Relaxed crystal structures

ZrAl3C3 (R3m), relaxed in r2SCAN:
{"group": "R3m", "cell": {"a": 3.349, "c": 25.389}, "sites": [["Zr", "3a", 0, 0, 0], ["C", "3a", 0, 0, 0.7296], ["Al", "3a", 0, 0, 0.4192], ["C", "3a", 0, 0, 0.4996], ["Al", "3a", 0, 0, 0.8239], ["Al", "3a", 0, 0, 0.5791], ["C", "3a", 0, 0, 0.2767]]}

Zr2Al3C4 (P3m1), relaxed in r2SCAN:
{"group": "P3m1", "cell": {"a": 3.346, "c": 11.189}, "sites": [["Zr", "1a", 0, 0, 0], ["C", "1c", "2/3", "1/3", 0.146], ["Al", "1b", "1/3", "2/3", 0.1993], ["C", "1b", "1/3", "2/3", 0.3816], ["Al", "1c", "2/3", "1/3", 0.3623], ["Al", "1b", "1/3", "2/3", 0.5632], ["C", "1a", 0, 0, 0.6334], ["Zr", "1c", "2/3", "1/3", 0.7664], ["C", "1b", "1/3", "2/3", 0.8859]]}

Zr2Al3C4 (P-6m2), relaxed in r2SCAN:
{"group": "P-6m2", "cell": {"a": 3.349, "c": 11.3}, "sites": [["C", "1a", 0, 0, 0], ["Zr", "2h", "1/3", "2/3", 0.1254], ["C", "2i", "2/3", "1/3", 0.2609], ["Al", "2g", 0, 0, 0.3223], ["C", "1b", 0, 0, 0.5], ["Al", "1f", "2/3", "1/3", 0.5]]}

ZrC (P63/mmc), relaxed in r2SCAN:
{"group": "P6_3/mmc", "cell": {"a": 3.305, "c": 5.832}, "sites": [["Zr", "2a", 0, 0, 0], ["C", "2c", "1/3", "2/3", 0.25]]}

ZrAl3C3 (P-6m2), relaxed in r2SCAN:
{"group": "P-6m2", "cell": {"a": 3.34, "c": 8.468}, "sites": [["Zr", "1a", 0, 0, 0], ["C", "2h", "1/3", "2/3", 0.1826], ["Al", "2i", "2/3", "1/3", 0.2628], ["C", "1f", "2/3", "1/3", 0.5], ["Al", "1d", "1/3", "2/3", 0.5]]}

ZrAl4C4 (R-3m), relaxed in r2SCAN:
{"group": "R-3m", "cell": {"a": 3.344, "c": 32.993}, "sites": [["Zr", "3a", 0, 0, 0], ["C", "6c", 0, 0, 0.3749], ["Al", "6c", 0, 0, 0.2633], ["C", "6c", 0, 0, 0.2047], ["Al", "6c", 0, 0, 0.1393]]}

ZrAl4C4 (R3m), relaxed in r2SCAN:
{"group": "R3m", "cell": {"a": 3.321, "c": 33.371}, "sites": [["Zr", "3a", 0, 0, 0], ["C", "3a", 0, 0, 0.3779], ["Al", "3a", 0, 0, 0.7377], ["C", "3a", 0, 0, 0.7959], ["Al", "3a", 0, 0, 0.4717], ["Al", "3a", 0, 0, 0.86], ["C", "3a", 0, 0, 0.5378], ["Al", "3a", 0, 0, 0.5957], ["C", "3a", 0, 0, 0.2903]]}

NbAl4C4 (R3m), no spin, relaxed in r2SCAN:
{"group": "R3m", "cell": {"a": 3.273, "c": 32.879}, "sites": [["Nb", "3a", 0, 0, 0], ["C", "3a", 0, 0, 0.3761], ["Al", "3a", 0, 0, 0.7355], ["C", "3a", 0, 0, 0.7947], ["Al", "3a", 0, 0, 0.4706], ["Al", "3a", 0, 0, 0.8602], ["C", "3a", 0, 0, 0.5385], ["Al", "3a", 0, 0, 0.5976], ["C", "3a", 0, 0, 0.2916]]}
